Relaxed structures from a DFT study of Ge on In's site beside a vacancy of Se in free-standing monolayer InSe

They can include metastable forms and reference structures, such as a clean host or a free molecule. Learned potentials proposed many of the starting structures, and made any amorphous part.

A slab (GeIn71Se71, charge +1), relaxed in HSE06:
143
Lattice="24.2335 0 0 -12.1167 20.9868 0 0 0 21" pbc="T T F"
Se 0 2.194 7.813
Se 4.083 2.321 7.802
Se 20.151 2.321 7.802
Se -2.021 5.842 7.849
Se 2.021 5.842 7.849
Se -8.06 16.3 7.834
Se 8.06 16.3 7.835
Se 12.117 16.293 7.793
Se -10.105 19.815 7.82
Se -6.036 19.804 7.83
Se 6.036 19.804 7.831
Se 10.105 19.814 7.82
Se 8.087 2.327 7.885
Se 12.117 2.327 7.895
Se 16.146 2.327 7.885
Se 6.067 5.831 7.885
Se 10.1 5.826 7.898
Se 14.134 5.826 7.898
Se 18.166 5.831 7.886
Se -4.039 9.316 7.896
Se 0 9.328 7.877
Se 4.038 9.316 7.896
Se 8.078 9.323 7.893
Se 12.117 9.321 7.894
Se 16.156 9.323 7.894
Se -6.054 12.811 7.887
Se -2.018 12.814 7.887
Se 2.017 12.814 7.887
Se 6.054 12.811 7.887
Se 10.093 12.813 7.874
Se 14.14 12.813 7.875
Se -4.028 16.308 7.87
Se 0 16.312 7.883
Se 4.028 16.308 7.87
Se -2.014 19.814 7.885
Se 2.014 19.814 7.885
In 1.996 3.444 8.911
In 22.238 3.444 8.911
In 10.099 17.463 9.036
In 14.135 17.464 9.036
In -8.066 20.96 9.045
In 8.066 20.96 9.045
In 6.071 3.496 9.118
In 10.103 3.495 9.149
In 14.13 3.495 9.15
In 18.162 3.496 9.119
In 0 7.003 9.108
In 4.051 6.989 9.135
In 8.089 6.999 9.15
In 20.182 6.989 9.136
In -2.02 10.492 9.143
In 2.02 10.492 9.143
In 6.062 10.489 9.149
In 10.1 10.492 9.144
In 14.134 10.492 9.145
In 18.171 10.489 9.15
In -4.037 13.985 9.138
In 0 13.984 9.142
In 4.037 13.985 9.138
In 8.077 13.986 9.126
In 12.117 13.99 9.106
In 16.156 13.986 9.126
In -6.055 17.476 9.101
In -2.018 17.478 9.135
In 2.018 17.478 9.135
In 6.054 17.476 9.101
In -4.04 20.972 9.124
In 0 20.979 9.146
In 4.04 20.972 9.125
In 12.117 6.996 9.154
In 16.145 6.999 9.15
In 12.117 20.836 9.219
In 2.236 3.563 11.714
In 21.998 3.562 11.714
In 4.013 0.017 11.835
In 20.221 0.017 11.836
In 10.154 17.535 11.829
In 14.08 17.535 11.829
Ge 0 0.405 11.869
In 6.08 3.504 11.924
In 10.101 3.495 11.95
In 18.153 3.504 11.924
In 0 6.983 11.902
In 4.053 6.991 11.941
In 20.181 6.991 11.941
In -2.017 10.489 11.942
In 2.016 10.489 11.942
In 6.067 10.5 11.95
In 10.101 10.504 11.945
In 14.133 10.504 11.945
In -8.096 14.024 11.928
In -4.044 13.994 11.937
In 0 13.988 11.943
In 4.044 13.994 11.937
In 8.096 14.024 11.927
In 12.117 14.013 11.91
In -6.078 17.493 11.901
In -2.026 17.483 11.935
In 2.025 17.483 11.935
In 6.078 17.493 11.901
In -4.064 20.973 11.925
In 0 20.979 11.946
In 4.064 20.973 11.925
In 14.132 3.495 11.95
In 8.089 7.004 11.95
In 12.117 6.999 11.955
In 16.144 7.003 11.951
In 18.166 10.499 11.951
Se -10.314 19.994 12.915
Se 10.314 19.994 12.916
Se -1.989 5.736 13.149
Se 1.989 5.736 13.149
Se -8.138 16.393 13.138
Se 8.138 16.393 13.138
Se 12.117 16.367 13.145
Se -6.132 19.835 13.149
Se 6.132 19.834 13.15
Se 4 2.325 13.159
Se 8.061 2.32 13.187
Se 12.116 2.324 13.205
Se 16.172 2.32 13.188
Se 20.234 2.324 13.159
Se 6.057 5.819 13.196
Se 10.096 5.825 13.207
Se 14.137 5.825 13.207
Se 18.177 5.819 13.197
Se -4.032 9.309 13.196
Se 0 9.287 13.187
Se 4.032 9.309 13.196
Se 8.081 9.332 13.205
Se 12.117 9.335 13.202
Se 16.152 9.332 13.206
Se -6.075 12.843 13.186
Se -2.024 12.818 13.194
Se 2.023 12.818 13.194
Se 6.075 12.843 13.186
Se 10.107 12.849 13.18
Se 14.127 12.849 13.18
Se -4.065 16.335 13.177
Se 0 16.323 13.191
Se 4.065 16.335 13.177
Se -2.04 19.82 13.185
Se 2.04 19.82 13.185

A slab (GeIn71Se71, net moment 1 μB), relaxed in HSE06:
143
Lattice="24.2335 0 0 -12.1167 20.9868 0 0 0 21" pbc="T T F"
Se 0.001 2.209 7.779
Se 4.029 2.338 7.831
Se 20.203 2.335 7.829
Se -8.058 16.29 7.829
Se 8.052 16.289 7.83
Se 12.114 16.268 7.781
Se -10.106 19.797 7.811
Se -6.048 19.815 7.831
Se 6.041 19.814 7.833
Se 10.099 19.795 7.812
Se 8.06 2.341 7.913
Se 12.116 2.34 7.926
Se 16.171 2.339 7.914
Se -1.998 5.829 7.872
Se 1.996 5.836 7.869
Se 6.045 5.827 7.896
Se 10.09 5.819 7.921
Se 14.14 5.819 7.92
Se 18.186 5.825 7.896
Se -4.029 9.318 7.898
Se -0.003 9.345 7.878
Se 4.026 9.32 7.899
Se 8.066 9.309 7.903
Se 12.114 9.303 7.904
Se 16.163 9.307 7.901
Se -6.05 12.808 7.884
Se -2.019 12.835 7.886
Se 2.014 12.834 7.889
Se 6.045 12.809 7.885
Se 10.085 12.793 7.873
Se 14.143 12.792 7.872
Se -4.033 16.325 7.874
Se -0.003 16.335 7.889
Se 4.028 16.324 7.877
Se -2.022 19.834 7.897
Se 2.015 19.833 7.897
In -1.954 3.446 9.045
In 1.951 3.453 9.039
In 10.1 17.453 9.025
In 14.127 17.455 9.023
In -8.088 20.975 9.048
In 6.016 3.492 9.143
In 18.218 3.49 9.143
In -4.017 6.978 9.142
In -0.002 7.017 9.142
In 4.015 6.981 9.141
In -6.05 10.482 9.148
In -2.016 10.505 9.142
In 2.01 10.503 9.144
In 10.091 10.473 9.148
In 14.139 10.472 9.146
In -4.041 13.997 9.135
In -0.003 14.003 9.143
In 4.036 13.996 9.137
In 8.07 13.978 9.121
In 12.115 13.97 9.098
In 16.157 13.978 9.119
In -6.067 17.491 9.1
In -2.025 17.497 9.14
In 2.019 17.497 9.142
In 6.062 17.49 9.103
In -4.061 20.981 9.137
In 4.053 20.98 9.138
In 8.081 20.975 9.05
In 12.114 0.001 9.162
In 10.083 3.49 9.177
In 14.148 3.49 9.177
In 8.062 6.982 9.163
In 12.116 6.979 9.17
In 16.17 6.98 9.162
In 6.047 10.483 9.15
In 12.113 20.886 9.168
In 3.961 0.047 11.836
In 20.266 0.046 11.839
In 10.144 17.481 11.816
In 14.078 17.489 11.813
In 8.018 0.008 11.937
In 16.207 0.007 11.939
Ge -0.012 0.285 11.884
In -1.625 3.459 11.867
In 1.632 3.48 11.864
In 5.915 3.496 11.944
In 18.319 3.494 11.944
In -3.996 6.97 11.941
In 3.998 6.976 11.94
In -0.002 7.05 11.943
In -6.052 10.491 11.948
In -2.021 10.521 11.942
In 2.015 10.519 11.943
In 6.048 10.493 11.95
In 10.09 10.478 11.947
In 14.14 10.477 11.945
In -4.053 14.017 11.934
In -0.004 14.017 11.943
In 4.048 14.015 11.936
In 8.086 14.005 11.922
In 12.115 13.977 11.9
In 16.141 14.007 11.919
In -6.099 17.518 11.9
In -2.036 17.51 11.94
In 2.029 17.511 11.941
In 6.092 17.518 11.903
In 12.113 0.007 11.961
In 10.057 3.487 11.977
In 14.175 3.487 11.977
In 8.051 6.977 11.963
In 12.116 6.976 11.97
In 16.181 6.976 11.962
Se -10.308 19.914 12.925
Se 10.295 19.904 12.931
Se 3.775 2.36 13.088
Se 20.457 2.357 13.093
Se 12.115 16.321 13.133
Se -8.136 16.37 13.134
Se 8.127 16.366 13.138
Se 7.978 2.339 13.183
Se 12.115 2.338 13.211
Se 16.253 2.339 13.183
Se -1.965 5.787 13.165
Se 1.966 5.797 13.17
Se 6.012 5.818 13.206
Se 10.079 5.824 13.221
Se 14.152 5.823 13.22
Se 18.22 5.817 13.205
Se -4.023 9.319 13.188
Se 4.02 9.322 13.19
Se 8.065 9.32 13.204
Se 12.115 9.321 13.205
Se 16.165 9.318 13.202
Se -0.004 9.37 13.209
Se -6.072 12.842 13.181
Se 6.067 12.842 13.185
Se 10.099 12.827 13.173
Se 14.13 12.825 13.172
Se -2.032 12.858 13.192
Se 2.024 12.856 13.192
Se -4.08 16.359 13.173
Se -0.004 16.354 13.191
Se 4.072 16.358 13.174
Se -2.058 19.844 13.191
Se 2.049 19.844 13.193
Se -6.17 19.856 13.15
Se 6.161 19.855 13.152

A slab (GeIn71Se71, charge -1), relaxed in HSE06:
143
Lattice="24.2335 0 0 -12.1167 20.9868 0 0 0 21" pbc="T T F"
Se -8.052 16.282 7.818
Se 8.052 16.283 7.817
Se 12.116 16.262 7.772
Se -10.104 19.786 7.793
Se 10.103 19.786 7.796
Se -0.001 2.189 7.909
Se 3.987 2.349 7.859
Se 8.043 2.347 7.932
Se 12.117 2.345 7.937
Se 16.191 2.348 7.935
Se 20.245 2.35 7.861
Se -1.985 5.815 7.89
Se 1.983 5.816 7.884
Se 6.03 5.814 7.91
Se 10.086 5.812 7.922
Se 14.147 5.812 7.924
Se 18.202 5.814 7.913
Se -4.023 9.32 7.891
Se -0.001 9.345 7.888
Se 4.021 9.32 7.889
Se 8.062 9.296 7.891
Se 12.116 9.29 7.893
Se 16.17 9.295 7.894
Se -6.043 12.806 7.869
Se -2.017 12.845 7.88
Se 2.015 12.846 7.88
Se 6.042 12.807 7.866
Se 10.085 12.781 7.854
Se 14.148 12.78 7.855
Se -4.035 16.336 7.872
Se 0 16.349 7.886
Se 4.034 16.337 7.872
Se -6.063 19.827 7.851
Se -2.024 19.845 7.9
Se 2.024 19.846 7.9
Se 6.063 19.828 7.853
In 10.102 17.463 9.014
In 14.131 17.463 9.012
In 3.991 0.001 9.062
In 8.046 -0.001 9.146
In 16.186 -0.001 9.149
In 20.242 0.002 9.066
In -3.986 6.973 9.144
In 3.984 6.972 9.139
In -6.042 10.478 9.136
In -2.013 10.508 9.138
In 2.012 10.508 9.136
In 6.041 10.479 9.133
In 10.088 10.462 9.13
In 14.144 10.461 9.132
In -4.042 14.003 9.125
In -0.001 14.013 9.134
In 4.042 14.004 9.124
In 8.072 13.973 9.1
In 12.117 13.964 9.077
In 16.161 13.972 9.102
In -6.077 17.498 9.1
In -2.026 17.507 9.138
In 2.025 17.508 9.138
In 6.077 17.498 9.1
In 12.116 0.004 9.166
In -1.944 3.458 9.21
In 1.944 3.461 9.21
In 5.971 3.476 9.165
In 10.073 3.485 9.185
In 14.159 3.486 9.187
In 18.262 3.476 9.168
In 0 7.002 9.162
In 8.046 6.969 9.16
In 12.116 6.968 9.167
In 16.185 6.969 9.164
In 12.118 20.831 9.255
In 10.138 17.457 11.804
In 14.093 17.458 11.803
In 8.007 0.013 11.945
In 16.224 0.013 11.947
In 3.915 0.053 11.859
In 20.318 0.053 11.862
In -3.985 7.001 11.942
In 3.983 7 11.938
In -6.05 10.5 11.934
In -2.023 10.543 11.937
In 2.023 10.543 11.935
In 6.049 10.5 11.93
In 10.087 10.463 11.928
In 14.144 10.463 11.93
In -4.056 14.029 11.924
In 0 14.034 11.934
In 4.055 14.029 11.923
In 8.085 13.994 11.9
In 12.116 13.957 11.877
In 16.147 13.993 11.901
In -6.108 17.524 11.899
In -2.037 17.523 11.937
In 2.036 17.523 11.937
In 6.108 17.524 11.9
In 12.116 0.01 11.965
Ge 0.001 0.218 11.993
In -1.474 3.526 12.024
In 1.47 3.527 12.023
In 5.842 3.482 11.968
In 10.041 3.482 11.985
In 14.19 3.482 11.986
In 18.389 3.482 11.972
In 8.036 6.964 11.959
In 12.115 6.965 11.966
In 16.195 6.964 11.962
In 0.001 7.081 11.971
Se -10.264 19.81 12.984
Se 10.265 19.81 12.983
Se 3.719 2.355 13.131
Se 20.511 2.355 13.136
Se -8.122 16.334 13.129
Se 8.121 16.333 13.131
Se 12.117 16.287 13.111
Se -6.176 19.858 13.147
Se 6.175 19.857 13.148
Se 7.956 2.345 13.186
Se 12.115 2.341 13.213
Se 16.274 2.345 13.188
Se 5.998 5.824 13.203
Se 10.075 5.824 13.219
Se 14.155 5.824 13.221
Se 18.234 5.824 13.207
Se -1.988 5.901 13.227
Se 1.989 5.901 13.228
Se 8.061 9.316 13.188
Se 12.115 9.314 13.191
Se 16.17 9.316 13.19
Se -4.031 9.358 13.187
Se 0 9.426 13.208
Se 4.031 9.357 13.183
Se -6.069 12.844 13.172
Se 6.068 12.844 13.171
Se 10.098 12.81 13.151
Se 14.134 12.809 13.153
Se -2.031 12.884 13.184
Se 2.031 12.884 13.182
Se -4.079 16.369 13.166
Se 0 16.369 13.184
Se 4.078 16.368 13.166
Se -2.057 19.851 13.194
Se 2.055 19.851 13.195

A slab (GeIn71Se71, charge +2, net moment 1 μB), relaxed in rev-vdW-DF2:
143
Lattice="24.2958 0 0 -12.1479 21.0408 0 0 0 21" pbc="T T F"
Se 20.189 2.341 7.749
Se 0 2.266 7.776
Se 4.107 2.341 7.75
Se 8.113 2.334 7.843
Se 16.183 2.334 7.843
Se -2.03 5.891 7.795
Se 2.03 5.891 7.794
Se 6.087 5.856 7.835
Se 18.209 5.856 7.835
Se 8.098 9.346 7.848
Se 16.198 9.346 7.848
Se -4.05 9.353 7.847
Se 0 9.369 7.828
Se 4.05 9.353 7.847
Se -6.066 12.844 7.844
Se 6.066 12.844 7.844
Se 10.113 12.836 7.833
Se 14.183 12.836 7.833
Se -2.023 12.856 7.841
Se 2.022 12.856 7.841
Se -8.061 16.326 7.786
Se 8.061 16.326 7.785
Se 12.148 16.312 7.769
Se -4.035 16.353 7.831
Se 0 16.359 7.838
Se 4.035 16.353 7.831
Se -6.031 19.849 7.776
Se 6.031 19.849 7.775
Se -2.014 19.867 7.842
Se 2.014 19.867 7.842
Se 12.148 2.334 7.851
Se 10.127 5.84 7.852
Se 14.169 5.84 7.852
Se 12.148 9.341 7.85
Se -10.092 19.848 7.853
Se 10.092 19.848 7.854
In 2.043 3.504 8.897
In 22.253 3.504 8.896
In 4.137 0.006 9.044
In 20.159 0.006 9.043
In 10.103 17.444 9.031
In 14.193 17.445 9.032
In 12.148 -0.002 9.144
In 6.109 3.526 9.111
In 10.136 3.509 9.146
In 14.16 3.509 9.145
In 18.187 3.526 9.11
In 0 7.048 9.1
In 4.078 7.028 9.125
In 8.117 7.019 9.143
In 12.148 7.011 9.149
In 16.178 7.019 9.143
In 20.218 7.028 9.125
In -2.027 10.531 9.135
In 2.027 10.531 9.134
In 6.081 10.516 9.144
In 10.125 10.505 9.141
In 14.171 10.505 9.141
In 18.214 10.516 9.144
In -4.045 14.021 9.135
In 0 14.027 9.137
In 4.045 14.021 9.134
In 8.091 14.002 9.126
In 12.148 13.98 9.109
In 16.205 14.002 9.126
In -6.058 17.519 9.1
In -2.018 17.527 9.133
In 2.018 17.527 9.132
In 6.058 17.519 9.1
In -4.034 21.029 9.122
In 4.034 21.029 9.121
In 12.148 20.955 9.07
In 2.284 3.641 11.713
In 22.012 3.641 11.713
In 4.08 0.042 11.834
In 20.216 0.041 11.834
Ge 0 0.274 11.83
In 10.154 17.464 11.836
In 14.142 17.464 11.836
In 6.111 3.531 11.926
In 18.184 3.531 11.926
In 0 7.036 11.902
In 4.081 7.032 11.939
In 20.215 7.032 11.939
In -2.022 10.53 11.943
In 2.022 10.53 11.942
In -4.051 14.031 11.942
In 0 14.031 11.946
In 4.051 14.031 11.942
In 8.107 14.031 11.938
In 12.148 13.985 11.92
In 16.189 14.031 11.938
In -6.084 17.534 11.909
In -2.026 17.531 11.941
In 2.026 17.531 11.94
In 6.084 17.534 11.909
In -4.065 21.028 11.933
In 4.065 21.028 11.933
In 10.131 3.507 11.955
In 14.165 3.507 11.955
In 8.116 7.022 11.953
In 12.148 7.011 11.958
In 16.18 7.022 11.953
In 6.084 10.525 11.953
In 10.125 10.512 11.95
In 14.171 10.512 11.951
In 18.212 10.525 11.954
In 0 21.037 11.953
Se -10.329 20.008 12.862
Se 10.329 20.007 12.862
Se 4.007 2.341 13.196
Se 8.08 2.326 13.229
Se 12.148 2.331 13.25
Se 16.216 2.326 13.228
Se 20.289 2.341 13.195
Se -1.997 5.788 13.192
Se 1.997 5.788 13.192
Se 6.073 5.841 13.24
Se 18.223 5.841 13.24
Se -4.041 9.344 13.239
Se 0 9.331 13.23
Se 4.041 9.344 13.238
Se 8.098 9.351 13.25
Se 12.148 9.351 13.247
Se 16.197 9.351 13.25
Se -6.082 12.871 13.235
Se -2.027 12.859 13.238
Se 2.027 12.859 13.238
Se 6.082 12.871 13.234
Se 10.124 12.862 13.232
Se 14.172 12.862 13.232
Se -8.135 16.41 13.203
Se -4.072 16.379 13.221
Se 0 16.369 13.236
Se 4.072 16.379 13.22
Se 8.135 16.41 13.202
Se 12.148 16.365 13.185
Se -6.144 19.881 13.204
Se -2.044 19.872 13.231
Se 2.044 19.872 13.231
Se 6.144 19.881 13.203
Se 10.121 5.839 13.251
Se 14.175 5.839 13.251

A slab (GeIn71Se71, charge +1), relaxed in r2SCAN+rVV10:
143
Lattice="24.0428 0 0 -12.0214 20.8217 0 0 0 21" pbc="T T F"
Se 0 2.194 7.749
Se 4.051 2.306 7.808
Se 19.992 2.306 7.809
Se -7.997 16.175 7.85
Se 12.021 16.166 7.805
Se -5.98 19.645 7.826
Se 5.979 19.645 7.827
Se -10.025 19.666 7.843
Se 10.025 19.666 7.847
Se 8.024 2.311 7.896
Se 12.022 2.312 7.907
Se 16.019 2.311 7.897
Se -2.003 5.789 7.864
Se 2.004 5.79 7.863
Se 6.022 5.79 7.89
Se 10.021 5.783 7.914
Se 14.022 5.783 7.915
Se 18.022 5.789 7.891
Se -4.006 9.242 7.909
Se 4.006 9.242 7.909
Se 0 9.258 7.875
Se 8.015 9.253 7.913
Se 12.021 9.252 7.916
Se 16.028 9.252 7.913
Se -6.008 12.711 7.905
Se -2.002 12.714 7.897
Se 2.002 12.714 7.897
Se 6.008 12.711 7.905
Se 10.014 12.716 7.898
Se 14.028 12.716 7.898
Se -3.995 16.179 7.881
Se 0 16.184 7.892
Se 3.995 16.179 7.882
Se 7.997 16.175 7.85
Se -1.996 19.659 7.894
Se 1.996 19.659 7.895
In -1.968 3.406 8.945
In 1.968 3.406 8.944
In 6.021 3.474 9.146
In 18.022 3.474 9.147
In 0 6.953 9.137
In -6.003 17.343 9.131
In 6.003 17.343 9.132
In 10.022 17.326 9.073
In 14.021 17.327 9.072
In -7.984 20.801 9.068
In 7.983 20.801 9.071
In 10.023 3.469 9.185
In 14.02 3.469 9.185
In 4.018 6.929 9.166
In 8.023 6.944 9.186
In 12.022 6.942 9.194
In 16.021 6.944 9.187
In 20.025 6.929 9.167
In -2 10.407 9.173
In 2 10.407 9.173
In 6.011 10.405 9.188
In 10.019 10.411 9.188
In 14.024 10.411 9.188
In 18.032 10.405 9.188
In -8.012 13.88 9.166
In -4.003 13.874 9.172
In 0 13.874 9.173
In 4.003 13.874 9.172
In 8.012 13.88 9.167
In 12.021 13.885 9.151
In -2.001 17.342 9.167
In 2.001 17.342 9.167
In 12.023 20.737 9.203
In -4.008 20.807 9.154
In 0 20.817 9.178
In 4.007 20.807 9.154
In 2.079 3.436 11.747
In 21.968 3.431 11.749
In 4.005 0.025 11.842
In 20.036 0.024 11.844
Ge -0.002 0.456 11.844
In 10.08 17.412 11.85
In 13.962 17.413 11.849
In 6.008 3.482 11.936
In 18.035 3.482 11.937
In 0 6.928 11.913
In 12.021 13.913 11.941
In -6.026 17.361 11.917
In 6.025 17.361 11.918
In -4.033 20.811 11.941
In 4.032 20.81 11.942
In 10.015 3.469 11.971
In 14.028 3.468 11.972
In 4.006 6.909 11.955
In 8.019 6.947 11.973
In 12.022 6.945 11.98
In 16.025 6.947 11.974
In 20.038 6.908 11.955
In -6.011 10.41 11.975
In -1.996 10.401 11.958
In 1.996 10.401 11.958
In 6.011 10.411 11.975
In 10.019 10.425 11.974
In 14.024 10.425 11.974
In -8.032 13.922 11.954
In -4.01 13.883 11.956
In 0 13.876 11.96
In 4.01 13.883 11.957
In 8.032 13.922 11.955
In -2.009 17.347 11.952
In 2.008 17.347 11.953
In 0 20.817 11.964
Se -10.247 19.886 12.923
Se 10.246 19.885 12.925
Se 3.939 2.309 13.177
Se 7.982 2.304 13.221
Se 12.021 2.308 13.245
Se 16.061 2.304 13.221
Se 20.104 2.308 13.178
Se -1.953 5.645 13.158
Se 1.955 5.647 13.158
Se 6.002 5.771 13.24
Se 18.041 5.771 13.24
Se -3.99 9.218 13.231
Se 0 9.208 13.23
Se 3.991 9.218 13.231
Se -6.027 12.743 13.228
Se -2.007 12.713 13.233
Se 2.006 12.713 13.233
Se 6.026 12.744 13.229
Se 10.027 12.755 13.229
Se 14.016 12.755 13.229
Se -4.034 16.208 13.216
Se 0 16.194 13.23
Se 4.033 16.207 13.217
Se -8.079 16.285 13.178
Se 8.078 16.284 13.179
Se 12.021 16.255 13.197
Se -6.082 19.679 13.195
Se -2.025 19.666 13.223
Se 2.024 19.666 13.224
Se 6.081 19.678 13.197
Se 10.013 5.78 13.25
Se 14.03 5.78 13.251
Se 8.015 9.258 13.251
Se 12.022 9.264 13.25
Se 16.028 9.258 13.251

A slab (GeIn71Se71, charge +1), relaxed in rev-vdW-DF2:
143
Lattice="24.2958 0 0 -12.1479 21.0408 0 0 0 21" pbc="T T F"
Se 0.002 2.199 7.734
Se 4.098 2.325 7.781
Se 20.199 2.323 7.781
Se -2.025 5.86 7.83
Se 2.026 5.861 7.828
Se 0 9.357 7.845
Se -8.079 16.341 7.813
Se -4.037 16.35 7.847
Se 4.036 16.349 7.846
Se 8.078 16.341 7.812
Se 12.148 16.332 7.769
Se -10.134 19.869 7.799
Se -6.046 19.852 7.799
Se 6.045 19.852 7.798
Se 10.132 19.869 7.796
Se 8.109 2.334 7.861
Se 12.148 2.335 7.873
Se 16.187 2.334 7.861
Se 6.086 5.849 7.857
Se 10.127 5.842 7.878
Se 14.17 5.842 7.878
Se 18.211 5.848 7.857
Se -4.049 9.341 7.872
Se 4.049 9.342 7.872
Se 8.099 9.348 7.874
Se 12.148 9.346 7.876
Se 16.197 9.348 7.875
Se -6.07 12.844 7.867
Se -2.023 12.849 7.863
Se 2.023 12.849 7.863
Se 6.07 12.844 7.867
Se 10.119 12.846 7.857
Se 14.177 12.846 7.857
Se -0.001 16.355 7.859
Se -2.019 19.866 7.861
Se 2.017 19.866 7.861
In -1.989 3.445 8.903
In 1.991 3.447 8.903
In 10.125 17.51 9.044
In 14.17 17.51 9.044
In 6.09 3.51 9.129
In 18.207 3.509 9.129
In 0.001 7.031 9.123
In 4.066 7.007 9.147
In 20.231 7.007 9.148
In -8.097 14.023 9.143
In 8.097 14.022 9.142
In 12.148 14.026 9.125
In -6.068 17.522 9.113
In -2.023 17.524 9.148
In 2.022 17.524 9.148
In 6.066 17.522 9.112
In -8.08 21.009 9.053
In -4.051 21.026 9.136
In 4.05 21.025 9.135
In 8.079 21.007 9.052
In 10.129 3.505 9.165
In 14.167 3.504 9.165
In 8.11 7.017 9.164
In 12.148 7.014 9.171
In 16.187 7.016 9.164
In -2.023 10.519 9.154
In 2.023 10.519 9.153
In 6.077 10.516 9.165
In 10.125 10.519 9.163
In 14.171 10.519 9.163
In 18.22 10.515 9.166
In -4.047 14.021 9.151
In 0 14.022 9.154
In 4.046 14.021 9.151
In 12.146 20.916 9.222
In -0.001 21.035 9.159
In 2.148 3.522 11.735
In 22.157 3.511 11.735
In 20.258 0.015 11.849
In 10.181 17.584 11.845
In 14.113 17.585 11.845
In 4.035 0.018 11.85
Ge -0.004 0.447 11.894
In 6.082 3.519 11.94
In 18.215 3.518 11.94
In 0 7.01 11.922
In 12.148 14.051 11.936
In -6.091 17.541 11.92
In 6.089 17.54 11.919
In -4.076 21.029 11.945
In 4.074 21.029 11.945
In 10.123 3.505 11.973
In 14.174 3.504 11.973
In 4.059 6.997 11.958
In 8.108 7.021 11.973
In 12.148 7.017 11.979
In 16.19 7.02 11.973
In 20.239 6.995 11.959
In -6.078 10.523 11.975
In -2.02 10.516 11.961
In 2.019 10.516 11.961
In 6.079 10.524 11.974
In 10.126 10.532 11.971
In 14.17 10.532 11.971
In -4.054 14.03 11.958
In -0.001 14.025 11.962
In 4.053 14.03 11.958
In -8.117 14.063 11.953
In 8.116 14.063 11.952
In -2.031 17.53 11.955
In 2.03 17.529 11.955
In -0.001 21.035 11.966
Se -10.346 20.064 12.962
Se 10.342 20.062 12.963
Se 3.988 2.335 13.193
Se 8.072 2.328 13.241
Se 16.225 2.327 13.241
Se 20.308 2.332 13.192
Se -1.982 5.728 13.182
Se 1.985 5.734 13.185
Se 0 9.315 13.248
Se 4.037 9.326 13.25
Se -6.09 12.877 13.244
Se 2.028 12.851 13.25
Se 6.089 12.877 13.244
Se 10.132 12.885 13.241
Se 14.163 12.884 13.241
Se -8.161 16.446 13.193
Se -4.076 16.378 13.234
Se -0.001 16.366 13.247
Se 4.075 16.378 13.234
Se 8.16 16.445 13.192
Se 12.147 16.416 13.202
Se -6.147 19.885 13.211
Se -2.046 19.873 13.241
Se 2.045 19.872 13.241
Se 6.144 19.884 13.21
Se 12.148 2.331 13.261
Se 6.07 5.834 13.255
Se 10.12 5.84 13.266
Se 14.177 5.84 13.266
Se 18.227 5.833 13.255
Se -4.036 9.325 13.25
Se 8.1 9.356 13.264
Se 12.148 9.359 13.263
Se 16.196 9.355 13.265
Se -2.029 12.852 13.25
